Relaxed surfaces of PtAgMn2 (P4/mmm)

Miller indices refer to the conventional cell with roughly a = 2.8 Å, c = 7.7 Å. A slab's termination, or an adsorbate's site, needn't be the most stable one. Unless it was free, the lattice is the bulk crystal's, which may come from another functional.

A (001) slab (4 Ag, 8 Mn and 4 Pt atoms), relaxed in RPBE with the first 8 atoms held:
16
Lattice="4.012 0 0 0 4.012 0 0 0 28.1542" pbc="T T F"
Mn 2.006 0 5.956
Mn 0 2.006 5.956
Pt 0 0 7.797
Pt 2.006 2.006 7.797
Mn 2.006 0 9.648
Mn 0 2.006 9.648
Ag 0 0 11.767
Ag 2.006 2.006 11.767
Mn 2.006 0 13.887
Mn 0 2.006 13.887
Pt 0 0 15.736
Pt 2.006 2.006 15.736
Mn 2.006 0 17.59
Mn 0 2.006 17.59
Ag 0 0 19.694
Ag 2.006 2.006 19.694

A (001) slab with H added as an adsorbate (16 Ag, 1 H, 32 Mn and 16 Pt atoms), relaxed in RPBE with the first 32 atoms held:
65
Lattice="8.0241 0 0 0 8.0241 0 0 0 28.1542" pbc="T T F"
Ag 0 0 5.96
Ag 4.012 0 5.96
Ag 2.006 2.006 5.96
Ag 6.018 2.006 5.96
Ag 0 4.012 5.96
Ag 4.012 4.012 5.96
Ag 2.006 6.018 5.96
Ag 6.018 6.018 5.96
Mn 2.006 0 8.064
Mn 6.018 0 8.064
Mn 0 2.006 8.064
Mn 4.012 2.006 8.064
Mn 2.006 4.012 8.064
Mn 6.018 4.012 8.064
Mn 0 6.018 8.064
Mn 4.012 6.018 8.064
Pt 0 0 9.918
Pt 4.012 0 9.918
Pt 2.006 2.006 9.918
Pt 6.018 2.006 9.918
Pt 0 4.012 9.918
Pt 4.012 4.012 9.918
Pt 2.006 6.018 9.918
Pt 6.018 6.018 9.918
Mn 2.006 0 11.767
Mn 6.018 0 11.767
Mn 0 2.006 11.767
Mn 4.012 2.006 11.767
Mn 2.006 4.012 11.767
Mn 6.018 4.012 11.767
Mn 0 6.018 11.767
Mn 4.012 6.018 11.767
Ag 4.011 0.001 13.885
Ag 2.007 2.007 13.894
Ag 6.019 2.006 13.885
Ag 0.001 4.011 13.885
Ag 4.012 4.012 13.892
Ag 2.006 6.019 13.885
Ag 6.018 6.018 13.892
Ag 8.023 8.023 13.894
Mn 6.002 0.004 16.009
Mn 4.028 2.002 16.009
Mn 8.02 2.01 16.003
Mn 2.002 4.028 16.009
Mn 6.026 4.004 16.009
Mn 0.004 6.002 16.009
Mn 4.004 6.026 16.009
Mn 2.01 8.02 16.003
Pt 2.012 2.012 17.828
Pt 4.012 4.012 17.846
Pt 6.018 6.018 17.846
Pt 8.019 8.019 17.828
Pt 3.995 0.008 17.883
Pt 6.035 1.998 17.883
Pt 0.008 3.995 17.883
Pt 1.998 6.035 17.883
Mn 1.965 0.041 19.735
Mn 0.041 1.965 19.735
Mn 4.023 2.024 19.698
Mn 2.024 4.023 19.698
Mn 6.009 4.021 19.684
Mn 4.021 6.009 19.684
Mn 8.006 6.007 19.698
Mn 6.007 8.006 19.698
H 1.002 1.004 20.909

A (001) slab with H added as an adsorbate (16 Ag, 1 H, 32 Mn and 16 Pt atoms, net moment 0.1 μB), relaxed in RPBE with the first 32 atoms held:
65
Lattice="8.0241 0 0 0 8.0241 0 0 0 28.1542" pbc="T T F"
Ag 0 0 5.96
Ag 4.012 0 5.96
Ag 2.006 2.006 5.96
Ag 6.018 2.006 5.96
Ag 0 4.012 5.96
Ag 4.012 4.012 5.96
Ag 2.006 6.018 5.96
Ag 6.018 6.018 5.96
Mn 2.006 0 8.064
Mn 6.018 0 8.064
Mn 0 2.006 8.064
Mn 4.012 2.006 8.064
Mn 2.006 4.012 8.064
Mn 6.018 4.012 8.064
Mn 0 6.018 8.064
Mn 4.012 6.018 8.064
Pt 0 0 9.918
Pt 4.012 0 9.918
Pt 2.006 2.006 9.918
Pt 6.018 2.006 9.918
Pt 0 4.012 9.918
Pt 4.012 4.012 9.918
Pt 2.006 6.018 9.918
Pt 6.018 6.018 9.918
Mn 2.006 0 11.767
Mn 6.018 0 11.767
Mn 0 2.006 11.767
Mn 4.012 2.006 11.767
Mn 2.006 4.012 11.767
Mn 6.018 4.012 11.767
Mn 0 6.018 11.767
Mn 4.012 6.018 11.767
Ag 2.006 2.007 13.901
Ag 6.018 2.006 13.88
Ag 4.014 4.012 13.89
Ag 8.022 4.012 13.89
Ag 2.006 6.019 13.882
Ag 6.018 6.017 13.894
Ag 4.014 8.023 13.891
Ag 8.022 8.023 13.891
Mn 4.057 2.007 16.004
Mn 7.98 2.007 16.004
Mn 2.006 4.044 15.998
Mn 6.018 4.008 16.022
Mn 4.015 6.015 16.015
Mn 8.021 6.015 16.015
Mn 2.006 8.003 15.995
Mn 6.018 8.023 16.017
Pt 2.006 2.014 17.734
Pt 0.005 0.006 17.862
Pt 4.007 0.006 17.862
Pt 6.018 2 17.922
Pt 0.009 4.001 17.875
Pt 4.003 4.001 17.875
Pt 2.006 6.028 17.883
Pt 6.018 6.015 17.868
Mn 2.006 0.006 19.699
Mn 6.018 0.002 19.701
Mn 0.143 1.99 19.733
Mn 3.87 1.99 19.733
Mn 2.006 4.027 19.72
Mn 6.018 4.001 19.692
Mn 0.004 6.016 19.696
Mn 4.008 6.016 19.696
H 2.006 1.553 20.678

A (001) slab with N added as an adsorbate (16 Ag, 32 Mn, 1 N and 16 Pt atoms), relaxed in RPBE with the first 32 atoms held:
65
Lattice="8.0241 0 0 0 8.0241 0 0 0 28.1542" pbc="T T F"
Ag 0 0 5.96
Ag 4.012 0 5.96
Ag 2.006 2.006 5.96
Ag 6.018 2.006 5.96
Ag 0 4.012 5.96
Ag 4.012 4.012 5.96
Ag 2.006 6.018 5.96
Ag 6.018 6.018 5.96
Mn 2.006 0 8.064
Mn 6.018 0 8.064
Mn 0 2.006 8.064
Mn 4.012 2.006 8.064
Mn 2.006 4.012 8.064
Mn 6.018 4.012 8.064
Mn 0 6.018 8.064
Mn 4.012 6.018 8.064
Pt 0 0 9.918
Pt 4.012 0 9.918
Pt 2.006 2.006 9.918
Pt 6.018 2.006 9.918
Pt 0 4.012 9.918
Pt 4.012 4.012 9.918
Pt 2.006 6.018 9.918
Pt 6.018 6.018 9.918
Mn 2.006 0 11.767
Mn 6.018 0 11.767
Mn 0 2.006 11.767
Mn 4.012 2.006 11.767
Mn 2.006 4.012 11.767
Mn 6.018 4.012 11.767
Mn 0 6.018 11.767
Mn 4.012 6.018 11.767
Ag 0 0 13.884
Ag 4.012 0 13.878
Ag 2.007 2.007 13.892
Ag 6.017 2.007 13.892
Ag 0 4.012 13.878
Ag 4.012 4.012 13.898
Ag 2.007 6.017 13.892
Ag 6.017 6.017 13.892
Mn 2.049 0 16.002
Mn 5.975 0 16.002
Mn 0 2.049 16.002
Mn 4.012 1.995 16.022
Mn 1.995 4.012 16.022
Mn 6.029 4.012 16.022
Mn 0 5.975 16.002
Mn 4.012 6.029 16.022
Pt 0 0 17.683
Pt 4.012 0 17.941
Pt 2.005 2.005 17.862
Pt 6.019 2.005 17.862
Pt 0 4.012 17.941
Pt 4.012 4.012 17.854
Pt 2.005 6.019 17.862
Pt 6.019 6.019 17.862
Mn 1.926 0 19.744
Mn 6.098 0 19.744
Mn 0 1.926 19.744
Mn 4.012 2.018 19.697
Mn 2.018 4.012 19.697
Mn 6.006 4.012 19.697
Mn 4.012 6.006 19.697
Mn 0 6.098 19.744
N 0 0 20.32

A (001) slab (16 Ag, 32 Mn and 16 Pt atoms), relaxed in RPBE with the first 32 atoms held:
64
Lattice="8.0241 0 0 0 8.0241 0 0 0 28.1542" pbc="T T F"
Ag 0 0 5.96
Ag 4.012 0 5.96
Ag 2.006 2.006 5.96
Ag 6.018 2.006 5.96
Ag 0 4.012 5.96
Ag 4.012 4.012 5.96
Ag 2.006 6.018 5.96
Ag 6.018 6.018 5.96
Mn 2.006 0 8.064
Mn 6.018 0 8.064
Mn 0 2.006 8.064
Mn 4.012 2.006 8.064
Mn 2.006 4.012 8.064
Mn 6.018 4.012 8.064
Mn 0 6.018 8.064
Mn 4.012 6.018 8.064
Pt 0 0 9.918
Pt 4.012 0 9.918
Pt 2.006 2.006 9.918
Pt 6.018 2.006 9.918
Pt 0 4.012 9.918
Pt 4.012 4.012 9.918
Pt 2.006 6.018 9.918
Pt 6.018 6.018 9.918
Mn 2.006 0 11.767
Mn 6.018 0 11.767
Mn 0 2.006 11.767
Mn 4.012 2.006 11.767
Mn 2.006 4.012 11.767
Mn 6.018 4.012 11.767
Mn 0 6.018 11.767
Mn 4.012 6.018 11.767
Ag 0 0 13.891
Ag 4.012 0 13.891
Ag 2.006 2.006 13.891
Ag 6.018 2.006 13.891
Ag 0 4.012 13.891
Ag 4.012 4.012 13.891
Ag 2.006 6.018 13.891
Ag 6.018 6.018 13.891
Mn 2.008 0 16.007
Mn 6.016 0 16.007
Mn 0 2.008 16.007
Mn 4.012 2.008 16.01
Mn 2.008 4.012 16.01
Mn 6.017 4.012 16.01
Mn 0 6.016 16.007
Mn 4.012 6.017 16.01
Pt 0 0 17.853
Pt 4.012 0 17.862
Pt 2.008 2.008 17.862
Pt 6.016 2.008 17.862
Pt 0 4.012 17.862
Pt 4.012 4.012 17.871
Pt 2.008 6.016 17.862
Pt 6.016 6.016 17.862
Mn 2.001 0 19.693
Mn 6.023 0 19.693
Mn 0 2.001 19.693
Mn 4.012 2.003 19.714
Mn 2.003 4.012 19.714
Mn 6.022 4.012 19.714
Mn 0 6.023 19.693
Mn 4.012 6.022 19.714
